Relaxed structures from a DFT study of a free-standing (100) film of 6 cation layers cut from monoclinic (P21/c) ZrO2; in-plane lattice relaxed, with areas as cut, bare

They can include metastable forms, forms that only their symmetry keeps from distorting, and reference structures, such as a clean host or a free molecule. Many lattices were held, and may come from another functional. Learned potentials proposed many of the starting structures, and made any amorphous part.

A film (24 O and 12 Zr atoms), relaxed in r2SCAN+rVV10 with the lattice free:
36
Lattice="5.2054 0.0003 0 0.0003 5.3213 0 0 0 28.4" pbc="T T F"
O 0.985 1.398 6.999
O 1.652 4.059 7
Zr 2.256 0.33 8.037
Zr 0.382 2.99 8.037
O 3.864 1.628 8.805
O 3.978 4.289 8.805
O 1.35 1.786 9.482
O 1.287 4.447 9.482
Zr 4.962 0.403 10.256
Zr 2.879 3.064 10.256
O 4.367 2.177 11.3
O 3.474 4.837 11.301
O 0.855 0.379 12.03
O 1.778 3.04 12.029
Zr 0.249 2.165 13.069
Zr 2.385 4.826 13.069
O 3.878 0.796 13.932
O 3.962 3.457 13.932
O 1.359 0.937 14.467
O 1.275 3.598 14.468
Zr 2.852 2.229 15.331
Zr 4.988 4.89 15.331
O 4.382 1.355 16.37
O 3.46 4.015 16.371
O 1.765 2.218 17.099
O 0.872 4.878 17.1
Zr 0.277 1.33 18.144
Zr 2.36 3.991 18.144
O 3.954 2.607 18.918
O 3.891 5.267 18.918
O 1.377 0.105 19.594
O 1.263 2.765 19.595
Zr 2.986 1.403 20.363
Zr 4.86 4.064 20.363
O 4.256 0.334 21.401
O 3.59 2.995 21.4
